Relaxed structures from a DFT study of these cases:
- a regular Si-Si bond with added H and OH near the interface of nitrided SiO2 on Si(001)
- a regular Si-Si bond near the interface of nitrided SiO2 on Si(001)

They can include metastable forms and reference structures, such as a clean host or a free molecule. Learned potentials proposed many of the starting structures, and made any amorphous part.

A periodic cell (H7N9O80Si169, charge -1, net moment 1 μB), relaxed in r2SCAN:
265
Lattice="12.1738 0 0 0 12.1738 0 0.1774 0.0424 29.7856" pbc="T T T"
O 0.753 5.767 0.127
O 4.861 9.85 0.156
O 7.216 2.592 0.281
Si 10.697 11.723 0.338
Si 1.612 0.29 0.367
Si 4.037 5.384 0.545
Si 8.764 3.049 0.55
O 1.297 3.396 0.615
Si 10.772 7.87 0.589
Si 6.358 10.363 0.613
Si 5.785 1.917 0.661
Si 8.491 7 0.727
Si 3.419 9.282 0.724
Si 0.073 6.333 1.559
Si 9.791 1.264 1.73
Si 1.413 2.211 1.742
Si 10.944 9.87 1.796
Si 4.859 3.668 1.897
Si 8.614 4.966 1.875
Si 3.759 7.291 1.869
Si 7.348 8.645 1.903
Si 6.106 0.04 1.995
Si 2.419 10.939 1.964
Si 11.645 1.851 3.091
Si 10.558 5.451 3.086
Si 1.838 6.758 3.115
Si 8.027 0.623 3.21
Si 3.078 2.98 3.241
Si 6.743 4.33 3.191
Si 5.555 7.923 3.239
Si 9.169 9.284 3.237
Si 0.591 10.306 3.237
Si 4.241 11.647 3.293
Si 9.852 7.33 4.441
Si 0.033 0.035 4.516
Si 7.38 2.482 4.527
Si 11.051 3.657 4.514
Si 2.435 4.892 4.478
Si 6.148 6.112 4.599
Si 1.25 8.51 4.576
Si 4.896 9.766 4.564
Si 3.699 1.256 4.677
Si 8.578 11.031 4.65
Si 1.834 0.633 5.94
Si 5.572 1.871 5.94
Si 9.206 3.093 5.885
Si 0.663 4.287 5.901
Si 4.272 5.499 5.88
Si 8.022 6.734 5.87
Si 11.597 7.926 5.91
Si 3.082 9.144 5.922
Si 6.721 10.389 5.932
Si 10.425 11.625 5.951
Si 7.366 8.544 7.246
Si 6.14 0.035 7.293
Si 9.8 1.28 7.277
Si 1.262 2.481 7.283
Si 4.917 3.699 7.268
Si 8.595 4.917 7.253
Si 12.215 6.109 7.266
Si 3.693 7.316 7.273
Si 11.014 9.763 7.272
Si 2.469 10.973 7.277
Si 7.979 0.645 8.627
Si 11.614 1.887 8.645
Si 3.095 3.081 8.639
Si 6.749 4.322 8.612
Si 10.403 5.525 8.636
Si 1.864 6.719 8.635
Si 5.535 7.937 8.615
Si 9.176 9.162 8.621
Si 0.662 10.36 8.642
Si 4.299 11.595 8.63
Si 12.23 0.034 9.968
Si 3.691 1.244 9.985
Si 7.364 2.482 9.962
Si 11.021 3.716 10
Si 2.496 4.913 10.012
Si 6.14 6.133 10.005
Si 9.779 7.347 10.004
Si 1.26 8.537 10.009
Si 4.905 9.761 9.987
Si 8.572 10.983 9.985
Si 1.871 0.618 11.348
Si 5.532 1.872 11.304
Si 9.184 3.111 11.323
Si 6.734 10.384 11.337
Si 10.413 11.59 11.318
Si 0.675 4.293 11.372
Si 4.312 5.567 11.384
Si 7.959 6.729 11.379
Si 11.6 7.958 11.37
Si 3.084 9.144 11.371
Si 9.83 1.273 12.618
Si 6.106 0.05 12.668
Si 1.305 2.444 12.711
Si 4.963 3.707 12.657
Si 8.58 4.894 12.738
Si 12.222 6.128 12.714
Si 7.321 8.561 12.713
Si 10.998 9.799 12.729
Si 2.434 10.952 12.727
Si 3.701 7.38 12.811
Si 7.985 0.718 13.92
Si 11.649 1.77 14.034
Si 3.181 3.067 14.011
Si 9.146 9.195 14.038
Si 4.269 11.578 14.037
Si 6.726 4.315 14.09
Si 10.435 5.469 14.081
Si 1.823 6.736 14.13
Si 5.548 8.018 14.181
Si 0.631 10.337 14.161
Si 9.754 7.337 15.343
Si 8.471 11.083 15.285
Si 3.747 1.242 15.377
Si 7.343 2.45 15.388
Si 11.107 3.583 15.394
Si 2.528 4.853 15.362
Si 6.156 6.123 15.492
Si 12.21 12.168 15.515
Si 1.178 8.515 15.583
Si 4.934 9.909 15.559
Si 9.143 3.312 16.619
Si 1.859 0.91 16.733
Si 5.729 1.308 16.652
Si 0.886 3.866 16.688
Si 4.173 5.843 16.707
Si 7.924 7.018 16.744
Si 6.587 11.247 16.713
Si 10.155 11.885 16.66
H 9.746 1.153 16.802
O 8.854 4.972 16.784
Si 3.169 8.897 16.804
Si 11.371 8.057 16.862
O 7.245 8.56 17.027
H 10.799 9.427 16.952
O 3.684 7.365 17.052
O 1.372 2.396 17.272
H 9.548 5.274 17.392
H 5.529 1.849 18.023
O 0.668 4.86 17.966
O 2.316 12.151 18.012
O 9.266 3.059 18.24
O 4.237 5.164 18.2
N 9.942 11.231 18.276
O 0.405 10.462 18.408
N 7.145 10.843 18.386
Si 7.012 9.139 18.532
N 2.987 9.483 18.456
Si 1.945 10.796 18.826
O 5.542 8.732 19.027
Si 8.369 6.782 19.052
Si 8.469 11.638 19.131
Si 11.187 7.447 19.233
Si 11.196 10.536 19.247
O 8.19 1.058 19.368
Si 0.828 5.202 19.535
O 8.095 8.36 19.483
Si 8.444 2.646 19.559
O 7.11 5.914 19.574
Si 4.05 8.723 19.611
Si 3.81 5.57 19.715
N 9.917 6.194 19.669
O 0.423 6.772 19.719
O 6.976 3.326 19.81
O 3.707 7.172 19.956
O 2.337 4.954 20.052
N 10.98 8.98 20.08
O 11.867 4.346 20.316
O 1.961 11.045 20.423
O 11.324 11.68 20.414
Si 6.556 4.735 20.513
O 4.949 4.878 20.649
Si 10.346 4.788 20.729
O 8.756 11.119 20.651
N 9.407 3.27 20.866
O 4.027 9.604 20.981
Si 10.082 11.642 21.458
Si 2.914 10.582 21.642
Si 10.752 8.976 21.813
O 7.332 4.96 21.924
O 9.834 0.861 22.149
O 10.466 5.334 22.273
O 9.447 8.145 22.27
O 3.488 11.948 22.287
Si 9.33 2.371 22.365
O 10.496 10.457 22.452
O 12.059 8.439 22.609
O 2.159 9.734 22.778
O 5.848 0.509 23.087
O 7.862 2.222 23.077
O 10.404 2.991 23.387
Si 7.043 5.624 23.37
O 5.446 5.505 23.458
O 7.417 7.194 23.518
Si 4.307 0.322 23.553
O 0.423 4.455 23.609
Si 10.988 4.484 23.558
Si 0.959 9.099 23.63
Si 8.733 8.13 23.735
Si 6.986 1.211 24.01
O 2.898 5.241 24.001
O 3.853 1.777 24.145
O 8.392 9.618 24.311
O 7.797 4.769 24.522
O 7.903 0.039 24.586
Si 4.374 5.425 24.634
O 1.471 7.909 24.596
O 0.361 10.25 24.58
Si 1.575 4.644 24.715
H 9.621 7.476 24.687
O 4.144 11.4 24.735
O 10.374 5.031 24.944
O 10.282 11.43 25.087
Si 8.73 10.965 25.165
O 6.177 1.942 25.251
Si 4.621 2.454 25.438
O 1.879 3.294 25.539
O 4.662 4.077 25.488
O 4.523 6.787 25.491
Si 8.963 4.626 25.647
Si 11.657 10.908 25.75
O 1.101 5.654 25.862
O 5.353 9.393 25.875
Si 0.91 7.229 25.955
Si 4.351 10.655 26.138
O 9.034 3.123 26.243
O 11.511 7.462 26.191
Si 5.262 7.867 26.453
O 0.352 12.052 26.482
O 2.972 10.002 26.706
O 8.366 10.734 26.718
O 6.742 7.368 26.781
N 3.762 2.04 26.891
O 8.683 5.629 26.858
O 11.254 9.882 26.923
Si 2.282 2.933 27.072
O 1.697 7.777 27.239
O 9.222 8.174 27.23
O 4.849 11.748 27.241
Si 10.816 8.393 27.314
O 10.787 1.478 27.457
Si 8.141 7.004 27.484
Si 9.384 2.252 27.577
O 1.138 2.026 27.72
Si 2.866 8.742 27.735
Si 12.236 0.842 27.758
N 8.223 1.033 27.837
H 7.256 1.332 27.788
O 4.295 7.96 27.752
Si 4.203 0.845 28.045
O 2.339 4.249 28.037
Si 8.439 11.537 28.126
O 9.534 3.302 28.819
O 11.35 8.057 28.783
O 9.861 11.33 28.896
O 2.937 0.409 28.956
O 5.341 1.482 29
O 7.289 10.845 29.024
O 7.924 6.807 29.055
H 5.116 5.621 29.164
O 2.56 9.195 29.237
N 0.208 0.109 29.337
Si 2.096 4.7 29.6

A periodic cell (H7N9O80Si169, charge +1, net moment 1 μB), relaxed in r2SCAN:
265
Lattice="12.1738 0 0 0 12.1738 0 0.1774 0.0424 29.7856" pbc="T T T"
O 0.747 5.767 0.116
O 4.869 9.84 0.161
O 7.223 2.597 0.3
Si 10.709 11.705 0.333
Si 1.625 0.277 0.368
Si 4.037 5.38 0.543
Si 8.774 3.042 0.565
O 1.282 3.409 0.637
Si 10.77 7.88 0.589
Si 6.366 10.353 0.608
Si 5.794 1.909 0.664
Si 8.488 7.002 0.731
Si 3.424 9.272 0.717
Si 0.076 6.338 1.543
Si 9.796 1.247 1.727
Si 1.414 2.204 1.737
Si 10.946 9.868 1.81
Si 4.857 3.661 1.889
Si 8.612 4.965 1.876
Si 3.76 7.285 1.867
Si 7.35 8.643 1.912
Si 6.111 0.03 1.993
Si 2.424 10.926 1.962
Si 11.645 1.837 3.087
Si 10.561 5.443 3.076
Si 1.838 6.753 3.107
Si 8.029 0.612 3.207
Si 3.08 2.97 3.235
Si 6.737 4.324 3.184
Si 5.554 7.915 3.238
Si 9.166 9.287 3.243
Si 0.597 10.299 3.239
Si 4.244 11.639 3.287
Si 9.854 7.326 4.432
Si 0.033 0.025 4.515
Si 7.378 2.474 4.515
Si 11.053 3.648 4.502
Si 2.427 4.882 4.467
Si 6.144 6.102 4.59
Si 1.247 8.501 4.572
Si 4.893 9.759 4.558
Si 3.7 1.247 4.669
Si 8.574 11.029 4.651
Si 1.834 0.627 5.929
Si 5.571 1.863 5.926
Si 9.204 3.083 5.868
Si 0.657 4.28 5.891
Si 4.263 5.488 5.863
Si 8.022 6.724 5.851
Si 11.594 7.921 5.902
Si 3.078 9.135 5.909
Si 6.716 10.382 5.924
Si 10.424 11.619 5.941
Si 8.593 4.909 7.239
Si 7.368 8.536 7.232
Si 6.131 0.028 7.284
Si 9.799 1.275 7.264
Si 1.255 2.472 7.268
Si 4.909 3.689 7.251
Si 12.209 6.102 7.252
Si 3.682 7.303 7.253
Si 11.006 9.76 7.262
Si 2.462 10.964 7.256
Si 7.975 0.638 8.607
Si 11.612 1.878 8.632
Si 3.087 3.07 8.618
Si 6.741 4.316 8.593
Si 10.398 5.515 8.622
Si 1.855 6.712 8.619
Si 5.529 7.92 8.586
Si 9.17 9.16 8.614
Si 0.653 10.36 8.62
Si 4.286 11.584 8.61
Si 7.355 2.472 9.934
Si 12.224 0.027 9.958
Si 3.666 1.23 9.962
Si 11.018 3.707 9.981
Si 2.488 4.902 9.988
Si 6.13 6.125 9.984
Si 9.772 7.337 9.984
Si 1.245 8.54 9.979
Si 4.898 9.743 9.95
Si 8.569 10.988 9.97
Si 1.856 0.613 11.347
Si 5.513 1.85 11.256
Si 9.177 3.097 11.292
Si 0.672 4.284 11.348
Si 11.591 7.957 11.343
Si 3.068 9.144 11.328
Si 6.72 10.373 11.295
Si 10.408 11.596 11.31
Si 4.3 5.548 11.359
Si 7.948 6.727 11.353
Si 6.081 0.031 12.619
Si 9.825 1.28 12.615
Si 4.944 3.67 12.611
Si 1.281 2.444 12.709
Si 8.559 4.879 12.698
Si 12.23 6.128 12.673
Si 7.324 8.57 12.684
Si 10.986 9.793 12.71
Si 2.439 10.941 12.705
Si 3.663 7.377 12.757
Si 7.95 0.69 13.859
Si 3.175 3.054 13.993
Si 6.726 4.237 14.038
Si 10.416 5.487 14.008
Si 9.138 9.211 14.045
Si 4.267 11.584 14.024
Si 11.617 1.828 14.063
Si 1.809 6.735 14.114
Si 5.511 8.037 14.091
Si 0.628 10.318 14.119
Si 2.517 4.843 15.341
Si 6.03 6.07 15.311
Si 9.791 7.315 15.309
Si 8.464 11.129 15.296
Si 3.745 1.248 15.383
Si 7.347 2.38 15.367
Si 11.079 3.72 15.402
Si 4.934 9.894 15.528
Si 12.234 12.158 15.461
Si 1.147 8.51 15.573
Si 7.801 6.991 16.405
Si 9.265 2.87 16.56
Si 10.222 11.79 16.646
Si 1.835 0.923 16.711
Si 5.738 1.269 16.655
Si 0.882 3.897 16.692
Si 4.138 5.863 16.681
Si 6.592 11.21 16.722
Si 3.152 8.924 16.771
Si 11.355 8.014 16.897
O 3.673 7.391 17.008
H 10.778 9.387 16.958
O 10.082 1.385 17.131
O 7.332 8.394 17.1
O 1.266 2.386 17.252
H 10.869 1.61 17.665
H 8.421 5.103 17.786
O 8.134 6.054 17.874
H 5.562 1.838 18.019
O 0.765 4.869 17.995
O 2.253 12.193 18.017
O 8.967 3.484 18.105
O 4.305 5.242 18.189
N 9.955 11.211 18.265
N 3.013 9.555 18.407
O 0.399 10.423 18.414
N 7.195 10.76 18.384
Si 7.042 9.05 18.564
Si 1.931 10.821 18.819
O 5.547 8.687 19
Si 8.473 11.691 19.087
O 8.238 1.173 19.213
Si 11.186 7.416 19.284
Si 11.195 10.502 19.259
Si 8.415 2.779 19.505
O 8.033 8.148 19.522
Si 0.922 5.215 19.567
Si 8.304 6.54 19.563
Si 4.046 8.802 19.579
Si 3.88 5.701 19.695
O 0.448 6.769 19.738
O 7.004 3.542 19.824
N 9.969 6.174 19.84
O 3.61 7.279 19.901
O 2.45 4.996 20.069
N 10.937 8.959 20.09
O 11.973 4.326 20.34
O 1.951 11.053 20.415
O 11.316 11.66 20.406
Si 6.773 4.999 20.553
O 5.176 5.276 20.588
O 8.721 11.223 20.62
N 9.461 3.266 20.811
Si 10.461 4.752 20.796
O 4.066 9.69 20.936
Si 10.07 11.655 21.449
Si 2.912 10.599 21.639
Si 10.713 8.964 21.832
O 7.456 5.049 22.021
O 9.87 0.878 22.131
Si 9.325 2.369 22.343
O 10.548 5.293 22.327
O 9.406 8.127 22.287
O 3.452 11.96 22.312
O 10.428 10.451 22.433
O 12.032 8.453 22.612
O 2.17 9.68 22.727
O 7.837 2.221 23
O 5.839 0.497 23.079
O 10.367 2.975 23.398
O 5.481 5.463 23.483
Si 7.073 5.644 23.48
Si 4.302 0.318 23.569
O 0.45 4.357 23.641
Si 11.02 4.431 23.621
O 7.41 7.22 23.637
Si 0.962 9.101 23.618
Si 8.738 8.15 23.787
Si 6.984 1.217 23.98
O 2.92 5.206 23.997
O 3.86 1.772 24.165
O 8.41 9.648 24.319
O 7.939 0.072 24.549
O 0.389 10.292 24.532
O 7.821 4.77 24.609
Si 4.387 5.406 24.648
O 1.444 7.913 24.596
Si 1.607 4.607 24.731
H 9.671 7.509 24.705
O 4.157 11.383 24.737
O 10.411 4.997 24.995
O 10.309 11.456 25.072
O 6.197 1.952 25.229
Si 8.755 11.003 25.159
Si 4.638 2.448 25.453
O 4.672 4.071 25.519
O 4.531 6.783 25.479
O 1.911 3.269 25.566
Si 9.002 4.616 25.715
Si 11.684 10.918 25.725
O 1.12 5.641 25.847
O 5.375 9.377 25.878
Si 0.91 7.212 25.959
Si 4.368 10.635 26.14
O 11.512 7.419 26.224
O 9.056 3.108 26.283
Si 5.278 7.85 26.451
O 0.379 12.043 26.484
O 2.987 9.981 26.701
O 8.382 10.766 26.706
O 6.756 7.331 26.768
N 3.791 2.023 26.91
O 8.742 5.632 26.92
O 11.274 9.864 26.869
Si 2.309 2.911 27.097
O 1.71 7.757 27.234
O 9.222 8.189 27.237
O 4.867 11.724 27.246
Si 10.821 8.394 27.31
O 10.808 1.457 27.476
Si 8.152 7.009 27.497
Si 9.41 2.235 27.612
O 1.165 2.005 27.748
Si 2.88 8.721 27.728
Si 12.259 0.824 27.765
O 4.311 7.941 27.751
N 8.243 1.028 27.887
H 7.278 1.334 27.857
Si 4.228 0.82 28.054
O 2.353 4.233 28.053
Si 8.456 11.528 28.134
O 9.566 3.293 28.847
O 11.349 8.1 28.792
O 9.881 11.295 28.894
O 2.963 0.391 28.973
O 5.371 1.454 29.006
O 7.307 10.819 29.022
O 7.907 6.837 29.068
H 5.115 5.62 29.163
O 2.57 9.178 29.231
N 0.224 0.085 29.344
Si 2.094 4.697 29.605

A periodic cell (H7N9O80Si169, charge +2), relaxed in HSE06:
265
Lattice="12.1738 0 0 0 12.1738 0 0.1774 0.0424 29.7856" pbc="T T T"
O 0.744 5.754 0.148
O 4.886 9.827 0.186
O 7.226 2.596 0.339
Si 10.717 11.717 0.343
Si 1.628 0.286 0.377
Si 8.776 3.042 0.585
Si 4.03 5.375 0.569
Si 10.772 7.882 0.611
Si 6.378 10.352 0.625
Si 5.795 1.909 0.68
O 1.285 3.404 0.668
Si 3.437 9.266 0.726
Si 8.5 6.997 0.754
Si 0.077 6.338 1.562
Si 9.801 1.248 1.745
Si 1.416 2.199 1.761
Si 10.949 9.875 1.821
Si 4.861 3.66 1.908
Si 8.618 4.962 1.9
Si 3.762 7.283 1.886
Si 7.357 8.64 1.926
Si 6.111 0.028 2.008
Si 2.429 10.925 1.964
Si 11.647 1.836 3.105
Si 10.567 5.443 3.091
Si 1.841 6.755 3.124
Si 8.033 0.609 3.217
Si 6.741 4.322 3.198
Si 5.561 7.912 3.249
Si 0.604 10.299 3.245
Si 3.086 2.966 3.251
Si 9.172 9.287 3.253
Si 4.243 11.637 3.296
Si 9.86 7.326 4.437
Si 0.039 0.021 4.522
Si 7.383 2.471 4.522
Si 11.06 3.647 4.514
Si 2.432 4.881 4.476
Si 6.15 6.1 4.599
Si 1.251 8.502 4.581
Si 4.896 9.757 4.562
Si 3.704 1.242 4.68
Si 8.577 11.028 4.66
Si 1.838 0.622 5.936
Si 5.577 1.859 5.931
Si 9.209 3.081 5.872
Si 0.665 4.276 5.899
Si 4.268 5.486 5.869
Si 8.03 6.722 5.854
Si 11.599 7.919 5.908
Si 3.084 9.132 5.914
Si 6.718 10.38 5.927
Si 10.429 11.616 5.945
Si 8.599 4.905 7.24
Si 7.373 8.533 7.23
Si 6.135 0.025 7.287
Si 9.806 1.272 7.263
Si 1.262 2.468 7.273
Si 4.914 3.686 7.254
Si 0.043 6.099 7.255
Si 3.687 7.3 7.257
Si 11.012 9.757 7.263
Si 2.469 10.96 7.259
Si 7.981 0.634 8.603
Si 11.617 1.873 8.63
Si 3.094 3.066 8.621
Si 6.747 4.312 8.591
Si 10.405 5.511 8.619
Si 1.863 6.704 8.621
Si 5.535 7.918 8.584
Si 9.175 9.156 8.607
Si 0.66 10.353 8.618
Si 4.29 11.583 8.612
Si 0.058 0.021 9.95
Si 7.359 2.467 9.926
Si 4.904 9.741 9.944
Si 3.672 1.227 9.965
Si 11.027 3.704 9.976
Si 2.494 4.893 9.991
Si 6.132 6.122 9.976
Si 9.777 7.334 9.973
Si 1.25 8.531 9.974
Si 8.573 10.982 9.96
Si 1.858 0.609 11.344
Si 5.524 1.844 11.256
Si 9.183 3.095 11.278
Si 7.952 6.726 11.337
Si 11.594 7.947 11.332
Si 3.076 9.135 11.317
Si 6.727 10.37 11.288
Si 10.415 11.583 11.294
Si 0.676 4.276 11.353
Si 4.309 5.544 11.359
Si 6.084 0.022 12.618
Si 9.835 1.272 12.588
Si 4.952 3.663 12.613
Si 1.29 2.438 12.713
Si 8.567 4.88 12.675
Si 12.234 6.126 12.67
Si 3.664 7.372 12.75
Si 7.323 8.563 12.67
Si 10.993 9.783 12.692
Si 2.445 10.931 12.689
Si 7.973 0.68 13.838
Si 11.608 1.81 14.045
Si 3.183 3.049 13.993
Si 6.737 4.251 14.019
Si 10.412 5.488 13.993
Si 9.145 9.19 14.015
Si 4.266 11.571 14.011
Si 1.813 6.734 14.106
Si 5.51 8.036 14.077
Si 0.637 10.302 14.096
Si 7.326 2.371 15.329
Si 2.514 4.84 15.329
Si 6.025 6.074 15.304
Si 9.794 7.316 15.304
Si 8.455 11.093 15.262
Si 3.74 1.227 15.368
Si 11.074 3.712 15.381
Si 12.24 12.137 15.436
Si 4.923 9.883 15.514
Si 1.151 8.507 15.563
Si 7.797 6.996 16.408
Si 9.269 2.832 16.545
Si 5.727 1.252 16.638
Si 10.232 11.731 16.618
Si 1.834 0.906 16.707
Si 0.879 3.891 16.681
Si 4.13 5.861 16.673
Si 6.585 11.186 16.698
Si 3.148 8.921 16.773
Si 11.354 8.042 16.883
H 10.781 9.425 16.896
O 3.672 7.39 16.984
O 10.025 1.336 17.064
O 7.318 8.397 17.086
O 1.263 2.374 17.204
H 10.63 1.494 17.805
H 8.43 5.114 17.786
O 8.136 6.055 17.866
H 5.575 1.821 18.003
O 0.76 4.856 17.98
O 2.244 12.186 18.012
O 8.969 3.467 18.066
O 4.297 5.24 18.174
N 7.213 10.767 18.349
N 9.97 11.222 18.251
N 3.011 9.553 18.402
O 0.401 10.414 18.414
Si 7.04 9.059 18.552
Si 1.931 10.818 18.825
O 5.545 8.73 18.993
Si 8.48 11.697 19.071
O 8.255 1.182 19.174
Si 11.177 7.43 19.279
Si 11.2 10.502 19.261
Si 8.414 2.788 19.491
Si 0.916 5.22 19.548
O 8.025 8.149 19.501
Si 8.302 6.545 19.565
Si 4.046 8.81 19.581
Si 3.88 5.701 19.682
O 0.44 6.774 19.696
O 7.009 3.554 19.793
N 9.968 6.186 19.827
O 3.631 7.28 19.88
O 2.444 5.01 20.046
N 10.927 8.966 20.085
O 11.966 4.336 20.316
O 1.958 11.055 20.414
O 11.317 11.669 20.391
Si 6.77 4.998 20.551
O 5.176 5.269 20.564
O 8.726 11.236 20.597
N 9.455 3.281 20.791
Si 10.463 4.761 20.789
O 4.053 9.683 20.94
Si 10.071 11.669 21.434
Si 2.908 10.6 21.649
Si 10.705 8.98 21.835
O 7.446 5.053 22.014
O 9.873 0.9 22.088
Si 9.321 2.38 22.332
O 10.562 5.292 22.315
O 9.4 8.15 22.289
O 3.456 11.953 22.319
O 10.419 10.47 22.417
O 12.027 8.479 22.603
O 2.158 9.686 22.73
O 7.84 2.215 22.987
O 5.836 0.503 23.074
O 10.371 2.981 23.375
O 5.478 5.476 23.474
Si 7.069 5.648 23.479
Si 4.305 0.312 23.579
Si 11.022 4.433 23.619
O 7.419 7.219 23.629
Si 0.949 9.117 23.625
O 0.449 4.362 23.659
Si 8.732 8.165 23.791
Si 6.98 1.219 23.975
O 2.92 5.223 24.003
O 3.855 1.759 24.178
O 8.395 9.657 24.327
O 7.934 0.076 24.546
O 0.376 10.31 24.531
O 7.815 4.77 24.601
Si 4.391 5.412 24.645
O 1.409 7.926 24.603
Si 1.611 4.621 24.742
H 9.676 7.531 24.703
O 4.176 11.374 24.743
O 10.393 4.997 24.98
O 10.295 11.45 25.078
O 6.193 1.956 25.216
Si 8.741 11.01 25.17
Si 4.637 2.45 25.453
O 4.677 4.071 25.5
O 4.554 6.782 25.48
O 1.926 3.289 25.579
Si 8.991 4.62 25.715
Si 11.669 10.918 25.733
O 1.128 5.656 25.854
O 5.375 9.378 25.903
Si 0.897 7.222 25.971
Si 4.372 10.639 26.155
O 9.057 3.121 26.3
O 11.5 7.403 26.252
Si 5.276 7.85 26.466
O 0.353 12.04 26.501
O 2.993 9.989 26.715
O 8.374 10.788 26.72
O 6.747 7.339 26.812
N 3.801 2.041 26.92
O 8.726 5.64 26.909
O 11.266 9.85 26.862
Si 2.315 2.919 27.107
O 1.694 7.785 27.237
O 9.216 8.187 27.251
Si 10.813 8.389 27.326
O 4.856 11.738 27.255
O 10.815 1.485 27.497
Si 8.149 7.008 27.517
Si 9.412 2.252 27.63
O 1.175 1.998 27.738
Si 2.877 8.728 27.735
Si 12.256 0.833 27.775
O 4.293 7.928 27.751
N 8.25 1.042 27.908
H 7.287 1.347 27.88
Si 4.231 0.836 28.065
O 2.348 4.225 28.082
Si 8.462 11.543 28.151
O 11.331 8.112 28.814
O 9.56 3.303 28.869
O 9.889 11.313 28.906
O 2.97 0.419 28.993
O 5.373 1.464 29.021
O 7.936 6.817 29.088
O 7.326 10.833 29.052
H 5.107 5.624 29.192
O 2.586 9.177 29.243
N 0.228 0.101 29.357
Si 2.089 4.688 29.63
